Relaxed crystal structures

Tl2CdGeSe4 (I-42m), relaxed in r2SCAN+rVV10:
{"group": "I-42m", "cell": {"a": 7.993, "c": 6.744}, "sites": [["Tl", "4c", 0, 0.5, 0], ["Cd", "2a", 0, 0, 0], ["Ge", "2b", 0, 0, 0.5], ["Se", "8i", 0.1664, 0.1664, 0.283]]}

Sc2SnTe4 (C2/m), relaxed in r2SCAN+rVV10:
{"group": "C2/m", "cell": {"a": 16.125, "b": 4.199, "c": 7.226, "beta": 114.55}, "sites": [["Sc", "4i", 0.259, 0, 0.278], ["Sn", "2a", 0, 0, 0], ["Te", "4i", 0.129, 0, 0.4681], ["Te", "4i", 0.3565, 0, 0.0145]]}

Sc2SnTe4 (Pnma), relaxed in r2SCAN+rVV10:
{"group": "Pnma", "cell": {"a": 13.347, "b": 4.159, "c": 15.191}, "sites": [["Sn", "4c", 0.7286, 0.25, 0.6854], ["Sc", "4c", 0.4159, 0.25, 0.0839], ["Sc", "4c", 0.4415, 0.25, 0.6163], ["Te", "4c", 0.2069, 0.25, 0.1597], ["Te", "4c", 0.1261, 0.25, 0.4588], ["Te", "4c", 0.5372, 0.25, 0.7868], ["Te", "4c", 0.4085, 0.25, 0.4271]]}

CaSc2Te4 (C2/m), relaxed in r2SCAN+rVV10:
{"group": "C2/m", "cell": {"a": 16.132, "b": 4.194, "c": 7.215, "beta": 115.03}, "sites": [["Sc", "4i", 0.2573, 0, 0.2729], ["Ca", "2a", 0, 0, 0], ["Te", "4i", 0.1304, 0, 0.468], ["Te", "4i", 0.3591, 0, 0.0184]]}
